Relaxed structures from a DFT study of Ga on Al's site at the antiphase boundary on (110) in RuAl (Pm-3m)

They can include metastable forms and reference structures, such as a clean host or a free molecule. Learned potentials proposed many of the starting structures, and made any amorphous part.

A guest at one site (Al65GaRu66), relaxed in r2SCAN:
132
Lattice="0 8.4377 0 -8.9495 0 0 -1.4916 0.5593 23.3739" pbc="T T T"
Ru -8.94 1.81 0.946
Ru -5.957 1.81 0.946
Ru -2.974 1.81 0.945
Al -7.449 3.921 0.944
Al -4.466 3.921 0.943
Al -1.482 3.921 0.943
Ru -8.939 6.029 0.946
Ru -5.957 6.029 0.946
Ru -2.973 6.029 0.945
Al -7.449 8.14 0.944
Al -4.466 8.14 0.945
Al -1.483 8.14 0.945
Al -7.448 1.812 3.057
Al -4.464 1.811 3.056
Al -1.482 1.811 3.056
Ru -8.939 3.92 3.051
Ru -5.955 3.92 3.051
Ru -2.972 3.92 3.05
Al -7.448 6.029 3.058
Al -4.464 6.031 3.056
Al -1.482 6.03 3.055
Ru -8.938 8.139 3.052
Ru -5.957 8.139 3.052
Ru -2.972 8.139 3.053
Ru -8.941 1.811 5.16
Ru -5.955 1.811 5.16
Ru -2.973 1.811 5.161
Al -7.448 3.918 5.162
Al -4.465 3.919 5.163
Al -1.482 3.918 5.163
Ru -8.942 6.031 5.16
Ru -5.954 6.031 5.16
Ru -2.973 6.031 5.16
Al -7.448 8.137 5.168
Al -4.469 8.138 5.168
Al -1.478 8.138 5.168
Al -7.449 1.81 7.247
Al -7.449 6.008 7.244
Al -4.467 1.799 7.257
Al -1.482 1.799 7.257
Ru -8.943 3.912 7.28
Ru -5.955 3.911 7.28
Ru -2.974 3.911 7.281
Al -4.464 6.021 7.255
Al -1.484 6.021 7.255
Ru -8.935 8.13 7.293
Ru -5.964 8.129 7.294
Ru -2.974 8.131 7.278
Al -7.447 3.942 9.318
Al -4.467 3.944 9.317
Al -1.477 3.944 9.318
Al -4.45 8.163 9.32
Al -1.495 8.163 9.32
Ga -7.448 8.158 9.362
Ru -8.939 1.821 9.476
Ru -5.954 1.821 9.477
Ru -2.972 1.826 9.477
Ru -8.94 6.037 9.47
Ru -5.954 6.037 9.471
Ru -2.972 6.036 9.476
Ru -7.454 2.373 11.576
Ru -4.472 2.368 11.573
Ru -1.488 2.369 11.573
Ru -7.455 6.587 11.571
Ru -4.472 6.591 11.57
Ru -1.487 6.591 11.57
Al -8.945 4.467 11.729
Al -5.963 4.467 11.729
Al -2.98 4.464 11.731
Al -8.951 8.687 11.741
Al -5.958 8.687 11.741
Al -2.979 8.685 11.736
Al -8.945 2.391 13.793
Al -5.961 2.392 13.793
Al -2.978 2.391 13.792
Ru -7.453 4.499 13.767
Ru -4.469 4.499 13.766
Ru -1.486 4.499 13.766
Al -8.943 6.608 13.79
Al -5.963 6.608 13.79
Al -2.978 6.609 13.79
Ru -7.453 8.718 13.768
Ru -4.468 8.717 13.772
Ru -1.488 8.717 13.773
Ru -7.454 2.378 15.888
Ru -4.471 2.379 15.888
Ru -1.488 2.38 15.888
Al -8.944 4.491 15.884
Al -5.963 4.491 15.884
Al -2.979 4.491 15.885
Ru -7.454 6.599 15.887
Ru -4.471 6.597 15.886
Ru -1.487 6.597 15.886
Al -8.945 8.71 15.887
Al -5.962 8.71 15.887
Al -2.979 8.709 15.889
Al -8.946 2.379 17.992
Al -5.962 2.379 17.992
Al -2.979 2.379 17.992
Ru -7.454 4.489 17.998
Ru -4.471 4.489 17.998
Ru -1.488 4.489 17.998
Al -8.946 6.597 17.991
Al -5.962 6.597 17.991
Al -2.979 6.598 17.991
Ru -7.455 8.707 17.999
Ru -4.472 8.707 18
Ru -1.488 8.707 18
Ru -7.454 2.38 20.103
Ru -4.471 2.38 20.103
Ru -1.487 2.38 20.103
Al -8.944 4.489 20.106
Al -5.961 4.488 20.106
Al -2.978 4.488 20.106
Ru -7.453 6.599 20.103
Ru -4.47 6.599 20.103
Ru -1.487 6.599 20.102
Al -8.944 8.707 20.107
Al -5.961 8.707 20.107
Al -2.978 8.707 20.107
Al -8.942 2.375 22.211
Al -5.96 2.375 22.211
Al -2.976 2.375 22.211
Ru -7.451 4.485 22.212
Ru -4.468 4.484 22.212
Ru -1.484 4.484 22.212
Al -8.943 6.594 22.211
Al -5.959 6.594 22.211
Al -2.976 6.594 22.211
Ru -7.451 8.703 22.212
Ru -4.468 8.703 22.212
Ru -1.485 8.703 22.212

A guest at one site (Al65GaRu66), relaxed in r2SCAN:
132
Lattice="0 8.4377 0 -8.9495 0 0 -1.4916 0.5593 23.3739" pbc="T T T"
Ru -8.939 1.812 0.946
Ru -5.957 1.812 0.946
Ru -2.973 1.812 0.948
Al -7.449 3.924 0.944
Al -4.465 3.922 0.943
Al -1.483 3.922 0.943
Ru -8.94 6.031 0.947
Ru -5.956 6.031 0.947
Ru -2.974 6.031 0.945
Al -7.449 8.141 0.944
Al -4.465 8.142 0.942
Al -1.483 8.142 0.942
Ru -8.941 3.924 3.049
Ru -5.953 3.924 3.049
Ru -8.941 8.143 3.049
Ru -5.953 8.143 3.049
Al -7.448 1.815 3.058
Al -4.468 1.815 3.06
Al -1.478 1.815 3.06
Ru -2.972 3.924 3.051
Al -7.448 6.034 3.058
Al -4.465 6.034 3.056
Al -1.481 6.034 3.056
Ru -2.972 8.143 3.051
Ru -8.931 1.817 5.17
Ru -5.964 1.816 5.171
Ru -2.973 1.816 5.156
Al -7.448 3.937 5.152
Al -4.466 3.921 5.165
Al -1.481 3.92 5.165
Ru -8.944 6.035 5.164
Ru -5.951 6.035 5.163
Ru -2.973 6.035 5.16
Al -7.448 8.128 5.151
Al -4.466 8.145 5.165
Al -1.481 8.145 5.165
Ga -7.449 1.806 7.277
Al -4.448 1.807 7.255
Al -1.5 1.807 7.255
Ru -8.937 3.914 7.282
Ru -5.961 3.914 7.282
Ru -2.974 3.923 7.281
Al -7.449 6.025 7.257
Al -4.468 6.025 7.258
Al -1.481 6.025 7.259
Ru -8.937 8.139 7.281
Ru -5.961 8.14 7.281
Ru -2.974 8.131 7.281
Al -4.464 3.949 9.316
Al -1.481 3.949 9.317
Al -7.447 3.961 9.332
Al -7.447 8.158 9.328
Al -4.464 8.169 9.316
Al -1.481 8.168 9.316
Ru -8.938 1.825 9.475
Ru -5.956 1.825 9.475
Ru -2.972 1.826 9.476
Ru -8.942 6.046 9.477
Ru -5.952 6.045 9.476
Ru -2.973 6.046 9.477
Ru -7.454 2.365 11.572
Ru -4.472 2.362 11.572
Ru -1.487 2.362 11.572
Ru -7.455 6.582 11.574
Ru -4.471 6.581 11.574
Ru -1.489 6.582 11.574
Al -8.947 4.46 11.734
Al -5.962 4.46 11.734
Al -2.979 4.458 11.732
Al -8.946 8.679 11.731
Al -5.962 8.678 11.731
Al -2.979 8.677 11.732
Al -8.944 2.384 13.791
Al -5.961 2.384 13.791
Al -2.978 2.384 13.792
Ru -7.453 4.492 13.769
Ru -4.469 4.492 13.769
Ru -1.487 4.492 13.769
Al -8.945 6.603 13.792
Al -5.961 6.603 13.792
Al -2.978 6.603 13.793
Ru -7.453 8.711 13.768
Ru -4.47 8.711 13.768
Ru -1.487 8.711 13.768
Ru -7.454 2.375 15.887
Ru -4.471 2.374 15.888
Ru -1.488 2.374 15.887
Al -8.945 4.486 15.886
Al -5.962 4.486 15.886
Al -2.979 4.486 15.886
Ru -7.454 6.593 15.888
Ru -4.471 6.594 15.888
Ru -1.487 6.593 15.888
Al -8.945 8.705 15.885
Al -5.962 8.705 15.885
Al -2.979 8.705 15.886
Al -8.945 2.376 17.992
Al -5.962 2.376 17.992
Al -2.979 2.376 17.992
Ru -7.454 4.486 17.999
Ru -4.471 4.486 17.999
Ru -1.488 4.486 17.999
Al -8.946 6.595 17.992
Al -5.962 6.595 17.992
Al -2.979 6.595 17.992
Ru -7.454 8.705 17.999
Ru -4.471 8.705 17.999
Ru -1.488 8.705 17.999
Ru -7.453 2.379 20.103
Ru -4.47 2.379 20.104
Ru -1.487 2.379 20.103
Al -8.944 4.487 20.106
Al -5.961 4.487 20.106
Al -2.978 4.487 20.106
Ru -7.453 6.598 20.103
Ru -4.47 6.598 20.103
Ru -1.487 6.598 20.103
Al -8.944 8.706 20.105
Al -5.961 8.706 20.106
Al -2.978 8.706 20.106
Al -8.942 2.375 22.211
Al -5.959 2.375 22.213
Al -2.977 2.375 22.213
Ru -7.451 4.484 22.211
Ru -4.468 4.485 22.211
Ru -1.484 4.484 22.211
Al -8.942 6.594 22.212
Al -5.96 6.594 22.211
Al -2.976 6.594 22.211
Ru -7.451 8.703 22.211
Ru -4.468 8.703 22.211
Ru -1.484 8.703 22.211

A guest at one site (Al65GaRu66), relaxed in r2SCAN:
132
Lattice="0 8.4377 0 -8.9495 0 0 -1.4916 0.5593 23.3739" pbc="T T T"
Ru -8.942 1.812 0.944
Ru -5.954 1.812 0.944
Ru -2.973 1.813 0.947
Al -7.449 3.923 0.944
Al -4.467 3.923 0.942
Al -1.482 3.923 0.942
Ru -8.942 6.032 0.944
Ru -5.954 6.032 0.944
Ru -2.974 6.031 0.946
Al -7.449 8.142 0.943
Al -4.467 8.142 0.944
Al -1.481 8.142 0.944
Al -7.448 1.829 3.044
Ru -2.972 3.924 3.05
Al -7.448 6.02 3.043
Ru -2.972 8.143 3.045
Al -4.466 1.813 3.059
Al -1.48 1.813 3.059
Ru -8.944 3.924 3.053
Ru -5.95 3.924 3.052
Al -4.465 6.036 3.059
Al -1.481 6.037 3.059
Ru -8.934 8.143 3.055
Ru -5.961 8.143 3.055
Ru -8.934 1.812 5.163
Ru -5.962 1.812 5.163
Ru -2.973 1.823 5.162
Al -7.448 3.924 5.163
Al -4.468 3.924 5.164
Al -1.479 3.924 5.165
Ru -8.934 6.041 5.162
Ru -5.961 6.041 5.162
Ru -2.973 6.03 5.162
Ga -7.448 8.143 5.164
Al -4.447 8.143 5.164
Al -1.5 8.143 5.164
Al -7.449 1.819 7.271
Al -4.465 1.807 7.257
Al -1.483 1.807 7.257
Ru -8.944 3.919 7.281
Ru -5.954 3.919 7.281
Ru -2.974 3.919 7.283
Al -7.449 6.016 7.271
Al -4.466 6.028 7.257
Al -1.482 6.028 7.257
Ru -8.938 8.138 7.279
Ru -5.96 8.138 7.28
Ru -2.974 8.137 7.286
Al -7.448 3.951 9.319
Al -4.464 3.951 9.32
Al -1.481 3.951 9.32
Al -7.447 8.169 9.319
Al -4.467 8.17 9.318
Al -1.479 8.17 9.318
Ru -8.94 1.828 9.478
Ru -5.954 1.829 9.478
Ru -2.972 1.828 9.478
Ru -8.94 6.047 9.478
Ru -5.954 6.046 9.478
Ru -2.972 6.048 9.478
Ru -7.455 2.362 11.573
Ru -4.471 2.362 11.575
Ru -1.489 2.362 11.575
Ru -7.455 6.581 11.574
Ru -4.471 6.581 11.574
Ru -1.489 6.581 11.575
Al -8.946 4.458 11.731
Al -5.963 4.458 11.731
Al -2.979 4.458 11.733
Al -8.946 8.676 11.732
Al -5.963 8.676 11.732
Al -2.98 8.677 11.731
Al -8.944 2.383 13.793
Al -5.961 2.383 13.792
Al -2.978 2.383 13.793
Ru -7.453 4.491 13.768
Ru -4.47 4.491 13.768
Ru -1.486 4.491 13.769
Al -8.944 6.602 13.793
Al -5.961 6.602 13.793
Al -2.978 6.602 13.793
Ru -7.453 8.71 13.769
Ru -4.47 8.71 13.768
Ru -1.487 8.709 13.768
Ru -7.454 2.374 15.888
Ru -4.471 2.374 15.888
Ru -1.488 2.374 15.888
Al -8.945 4.485 15.886
Al -5.962 4.485 15.885
Al -2.979 4.485 15.885
Ru -7.454 6.592 15.888
Ru -4.471 6.592 15.888
Ru -1.488 6.592 15.888
Al -8.945 8.704 15.885
Al -5.962 8.704 15.886
Al -2.979 8.704 15.886
Al -8.945 2.375 17.992
Al -5.963 2.375 17.992
Al -2.979 2.375 17.992
Ru -7.454 4.485 17.999
Ru -4.471 4.485 17.998
Ru -1.488 4.485 17.999
Al -8.946 6.594 17.992
Al -5.962 6.594 17.992
Al -2.979 6.594 17.992
Ru -7.455 8.704 17.998
Ru -4.471 8.704 17.999
Ru -1.488 8.704 17.998
Ru -7.454 2.379 20.103
Ru -4.47 2.378 20.103
Ru -1.487 2.378 20.103
Al -8.944 4.487 20.106
Al -5.961 4.487 20.106
Al -2.978 4.487 20.106
Ru -7.454 6.597 20.103
Ru -4.47 6.597 20.103
Ru -1.487 6.597 20.103
Al -8.944 8.705 20.106
Al -5.961 8.706 20.106
Al -2.978 8.706 20.106
Al -8.942 2.376 22.212
Al -5.959 2.375 22.211
Al -2.977 2.375 22.21
Ru -7.45 4.484 22.212
Ru -4.468 4.484 22.211
Ru -1.485 4.485 22.212
Al -8.942 6.593 22.212
Al -5.959 6.594 22.21
Al -2.977 6.594 22.21
Ru -7.451 8.703 22.211
Ru -4.468 8.703 22.212
Ru -1.484 8.703 22.211

A guest at one site (Al65GaRu66), relaxed in r2SCAN:
132
Lattice="0 8.4377 0 -8.9495 0 0 -1.4916 0.5593 23.3739" pbc="T T T"
Ru -8.935 1.807 0.946
Ru -5.962 1.807 0.947
Ru -2.973 1.818 0.946
Al -7.449 3.922 0.944
Al -4.469 3.922 0.943
Al -1.48 3.923 0.944
Ru -8.935 6.036 0.946
Ru -5.961 6.035 0.947
Ru -2.974 6.025 0.946
Ga -7.449 8.141 0.944
Al -4.448 8.142 0.944
Al -1.5 8.141 0.944
Ru -5.951 3.924 3.05
Ru -8.933 8.142 3.047
Ru -5.96 8.142 3.048
Al -7.448 1.829 3.072
Al -4.466 1.813 3.057
Al -1.48 1.813 3.057
Ru -8.944 3.924 3.05
Ru -2.973 3.924 3.052
Al -7.448 6.02 3.072
Al -4.465 6.036 3.057
Al -1.481 6.036 3.056
Ru -2.973 8.143 3.057
Ru -8.942 1.816 5.164
Ru -5.953 1.816 5.164
Ru -2.973 1.817 5.162
Al -7.448 3.924 5.164
Al -4.466 3.924 5.166
Al -1.481 3.924 5.166
Ru -8.942 6.036 5.164
Ru -5.953 6.036 5.164
Ru -2.973 6.035 5.162
Al -7.448 8.143 5.166
Al -4.466 8.143 5.165
Al -1.481 8.143 5.165
Al -7.449 1.808 7.258
Al -4.465 1.807 7.259
Al -1.483 1.807 7.259
Ru -8.94 3.918 7.282
Ru -5.957 3.918 7.282
Ru -2.974 3.918 7.283
Al -7.449 6.026 7.258
Al -4.465 6.027 7.259
Al -1.483 6.027 7.259
Ru -8.94 8.137 7.283
Ru -5.958 8.137 7.283
Ru -2.974 8.137 7.282
Al -7.448 3.951 9.318
Al -4.465 3.951 9.319
Al -1.481 3.951 9.319
Al -7.447 8.17 9.319
Al -4.464 8.17 9.318
Al -1.481 8.17 9.318
Ru -8.939 1.829 9.477
Ru -5.956 1.829 9.477
Ru -2.972 1.829 9.477
Ru -8.939 6.047 9.477
Ru -5.956 6.047 9.477
Ru -2.972 6.047 9.477
Ru -7.455 2.362 11.574
Ru -4.472 2.362 11.574
Ru -1.488 2.362 11.574
Ru -7.454 6.581 11.574
Ru -4.472 6.581 11.573
Ru -1.488 6.581 11.574
Al -8.946 4.458 11.732
Al -5.963 4.458 11.731
Al -2.98 4.458 11.732
Al -8.946 8.677 11.732
Al -5.963 8.677 11.732
Al -2.98 8.677 11.732
Al -8.944 2.383 13.792
Al -5.961 2.383 13.792
Al -2.978 2.383 13.792
Ru -7.453 4.491 13.768
Ru -4.47 4.491 13.768
Ru -1.487 4.491 13.768
Al -8.944 6.602 13.792
Al -5.961 6.602 13.792
Al -2.978 6.602 13.792
Ru -7.453 8.71 13.768
Ru -4.47 8.71 13.768
Ru -1.487 8.71 13.768
Ru -7.454 2.374 15.887
Ru -4.471 2.374 15.887
Ru -1.487 2.374 15.887
Al -8.945 4.486 15.885
Al -5.962 4.486 15.885
Al -2.979 4.486 15.885
Ru -7.454 6.593 15.887
Ru -4.471 6.593 15.887
Ru -1.488 6.593 15.887
Al -8.945 8.705 15.885
Al -5.962 8.705 15.886
Al -2.979 8.705 15.886
Al -8.945 2.376 17.992
Al -5.962 2.375 17.99
Al -2.98 2.375 17.991
Ru -7.454 4.485 17.999
Ru -4.471 4.485 17.998
Ru -1.489 4.485 17.998
Al -8.946 6.593 17.992
Al -5.962 6.594 17.991
Al -2.98 6.594 17.991
Ru -7.455 8.704 17.998
Ru -4.471 8.704 17.999
Ru -1.488 8.704 17.998
Ru -7.451 2.378 20.101
Ru -4.471 2.379 20.103
Ru -1.49 2.378 20.101
Al -8.944 4.486 20.107
Al -5.962 4.487 20.105
Al -2.977 4.486 20.105
Ru -7.451 6.598 20.101
Ru -4.47 6.597 20.103
Ru -1.49 6.598 20.101
Al -8.944 8.705 20.105
Al -5.963 8.705 20.106
Al -2.976 8.705 20.106
Al -8.942 2.388 22.198
Al -5.96 2.373 22.213
Al -2.976 2.373 22.213
Ru -7.446 4.484 22.213
Ru -4.467 4.484 22.211
Ru -1.489 4.484 22.213
Al -8.942 6.581 22.198
Al -5.96 6.596 22.213
Al -2.975 6.596 22.213
Ru -7.455 8.703 22.216
Ru -4.468 8.703 22.206
Ru -1.481 8.703 22.215

A guest at one site (Al65GaRu66), relaxed in r2SCAN:
132
Lattice="0 8.4377 0 -8.9495 0 0 -1.4916 0.5593 23.3739" pbc="T T T"
Ru -8.935 1.812 0.942
Ru -5.961 1.812 0.943
Al -4.467 3.921 0.943
Al -1.482 3.921 0.942
Ru -8.945 6.031 0.945
Ru -5.952 6.031 0.945
Ru -2.974 6.031 0.948
Al -4.467 8.143 0.943
Al -1.482 8.143 0.942
Ru -2.974 1.812 0.952
Al -7.449 3.936 0.958
Al -7.449 8.128 0.958
Al -7.448 1.815 3.058
Al -4.466 1.815 3.058
Al -1.48 1.815 3.058
Ru -8.942 3.923 3.053
Ru -5.953 3.923 3.054
Ru -2.973 3.924 3.051
Al -7.448 6.034 3.057
Al -4.466 6.034 3.059
Al -1.481 6.034 3.059
Ru -8.942 8.144 3.053
Ru -5.953 8.143 3.054
Ru -2.973 8.142 3.051
Ru -8.938 1.816 5.163
Ru -5.957 1.816 5.163
Ru -2.973 1.817 5.162
Al -7.448 3.925 5.164
Al -4.465 3.923 5.166
Al -1.482 3.923 5.166
Ru -8.94 6.035 5.162
Ru -5.956 6.035 5.162
Ru -2.973 6.035 5.163
Al -7.448 8.141 5.164
Al -4.465 8.143 5.166
Al -1.483 8.143 5.166
Al -7.449 1.807 7.259
Al -4.466 1.807 7.258
Al -1.483 1.807 7.258
Ru -8.941 3.918 7.282
Ru -5.958 3.919 7.282
Ru -2.974 3.918 7.283
Al -7.449 6.026 7.258
Al -4.466 6.026 7.258
Al -1.483 6.026 7.258
Ru -8.941 8.137 7.282
Ru -5.958 8.137 7.282
Ru -2.974 8.137 7.282
Al -7.448 3.951 9.319
Al -4.465 3.951 9.319
Al -1.481 3.951 9.319
Al -7.448 8.17 9.318
Al -4.465 8.17 9.318
Al -1.481 8.17 9.319
Ru -8.939 1.828 9.477
Ru -5.955 1.828 9.476
Ru -2.972 1.828 9.476
Ru -8.939 6.047 9.477
Ru -5.956 6.047 9.476
Ru -2.973 6.047 9.477
Ru -7.455 2.363 11.573
Ru -4.472 2.362 11.573
Ru -1.488 2.362 11.573
Ru -7.454 6.581 11.573
Ru -4.471 6.581 11.573
Ru -1.488 6.581 11.574
Al -8.946 4.458 11.731
Al -5.963 4.458 11.731
Al -2.979 4.458 11.731
Al -8.946 8.677 11.731
Al -5.963 8.677 11.731
Al -2.979 8.677 11.731
Al -8.944 2.383 13.791
Al -5.961 2.383 13.792
Al -2.978 2.383 13.792
Ru -7.453 4.491 13.768
Ru -4.469 4.491 13.767
Ru -1.486 4.491 13.768
Al -8.944 6.602 13.792
Al -5.961 6.602 13.791
Al -2.978 6.602 13.792
Ru -7.453 8.71 13.767
Ru -4.469 8.71 13.767
Ru -1.486 8.71 13.767
Ru -7.455 2.374 15.887
Ru -4.471 2.374 15.888
Ru -1.487 2.374 15.887
Al -8.945 4.487 15.885
Al -5.961 4.485 15.884
Al -2.979 4.485 15.884
Ru -7.453 6.593 15.888
Ru -4.471 6.593 15.887
Ru -1.488 6.593 15.888
Al -8.945 8.703 15.885
Al -5.961 8.705 15.884
Al -2.979 8.705 15.884
Al -8.945 2.375 17.992
Al -5.964 2.375 17.992
Al -2.978 2.375 17.992
Ru -7.451 4.485 17.996
Ru -4.471 4.486 17.999
Ru -1.491 4.485 17.996
Al -8.945 6.594 17.992
Al -5.963 6.594 17.991
Al -2.978 6.594 17.991
Ru -7.452 8.705 17.996
Ru -4.471 8.704 17.999
Ru -1.491 8.705 17.996
Ru -7.458 2.379 20.108
Ru -4.47 2.378 20.097
Ru -1.483 2.379 20.107
Al -8.944 4.5 20.092
Al -5.962 4.485 20.107
Al -2.977 4.485 20.107
Ru -7.449 6.597 20.105
Ru -4.47 6.598 20.102
Ru -1.492 6.597 20.105
Al -8.944 8.693 20.092
Al -5.962 8.708 20.107
Al -2.977 8.708 20.107
Ga -8.942 2.375 22.212
Al -5.941 2.375 22.212
Al -2.994 2.375 22.212
Ru -7.456 4.48 22.212
Ru -4.468 4.49 22.212
Ru -1.48 4.48 22.211
Al -8.942 6.594 22.212
Al -5.962 6.594 22.211
Al -2.974 6.594 22.212
Ru -7.456 8.708 22.213
Ru -4.468 8.697 22.212
Ru -1.48 8.708 22.212
